Relaxed crystal structures

Hf2CuSb3 (P-4m2), relaxed in r2SCAN+rVV10:
{"group": "P-4m2", "cell": {"a": 3.886, "c": 8.517}, "sites": [["Hf", "2g", 0, 0.5, 0.2629], ["Cu", "1a", 0, 0, 0], ["Sb", "1b", 0.5, 0.5, 0], ["Sb", "2g", 0, 0.5, 0.6233]]}

Hf2Sb3Te (P4/nmm), relaxed in r2SCAN+rVV10:
{"group": "P4/nmm", "origin": 2, "cell": {"a": 4.155, "c": 16.893}, "sites": [["Hf", "2c", 0.25, 0.25, 0.1219], ["Hf", "2c", 0.25, 0.25, 0.6175], ["Te", "2c", 0.25, 0.25, 0.9387], ["Sb", "2c", 0.25, 0.25, 0.4408], ["Sb", "4f", 0.75, 0.25, 0.2506]]}

Hf2P3Se (P4/nmm), relaxed in r2SCAN+rVV10:
{"group": "P4/nmm", "origin": 2, "cell": {"a": 3.547, "c": 16.973}, "sites": [["Hf", "2c", 0.25, 0.25, 0.1544], ["Hf", "2c", 0.25, 0.25, 0.6068], ["Se", "2c", 0.25, 0.25, 0.9162], ["P", "2c", 0.25, 0.25, 0.4473], ["P", "4f", 0.75, 0.25, 0.2697]]}

Hf2P3S (P4/nmm), relaxed in r2SCAN+rVV10:
{"group": "P4/nmm", "origin": 2, "cell": {"a": 3.558, "c": 15.54}, "sites": [["Hf", "2c", 0.25, 0.25, 0.1216], ["Hf", "2c", 0.25, 0.25, 0.6162], ["S", "2c", 0.25, 0.25, 0.9388], ["P", "2c", 0.25, 0.25, 0.442], ["P", "4f", 0.75, 0.25, 0.2493]]}

Hf2Tl3C (P-3m1), relaxed in r2SCAN+rVV10:
{"group": "P-3m1", "cell": {"a": 3.319, "c": 13.164}, "sites": [["C", "1a", 0, 0, 0], ["Hf", "2d", "1/3", "2/3", 0.0929], ["Tl", "2d", "1/3", "2/3", 0.7165], ["Tl", "1b", 0, 0, 0.5]]}

Hf2Tl2C (P-3m1), relaxed in r2SCAN+rVV10:
{"group": "P-3m1", "cell": {"a": 3.386, "c": 9.57}, "sites": [["C", "1a", 0, 0, 0], ["Hf", "2d", "1/3", "2/3", 0.1227], ["Tl", "2d", "1/3", "2/3", 0.6253]]}

Hf2Ge3Te (Cmcm), relaxed in r2SCAN+rVV10:
{"group": "Cmcm", "cell": {"a": 3.745, "b": 34.749, "c": 3.73}, "sites": [["Hf", "4c", 0, 0.1686, 0.25], ["Hf", "4c", 0, 0.4541, 0.25], ["Te", "4c", 0, 0.2932, 0.25], ["Ge", "4c", 0, 0.0255, 0.25], ["Ge", "4c", 0, 0.6083, 0.25], ["Ge", "4c", 0, 0.8918, 0.25]]}

Hf2Ge3Se (Cmcm), relaxed in r2SCAN+rVV10:
{"group": "Cmcm", "cell": {"a": 3.734, "b": 31.333, "c": 3.719}, "sites": [["Hf", "4c", 0, 0.1881, 0.25], ["Hf", "4c", 0, 0.4487, 0.25], ["Se", "4c", 0, 0.2813, 0.25], ["Ge", "4c", 0, 0.0281, 0.25], ["Ge", "4c", 0, 0.6202, 0.25], ["Ge", "4c", 0, 0.88, 0.25]]}

RbHf2N3 (P-3m1), relaxed in r2SCAN+rVV10:
{"group": "P-3m1", "cell": {"a": 3.261, "c": 9.317}, "sites": [["Rb", "1b", 0, 0, 0.5], ["N", "1a", 0, 0, 0], ["N", "2d", "1/3", "2/3", 0.7453], ["Hf", "2d", "1/3", "2/3", 0.1517]]}
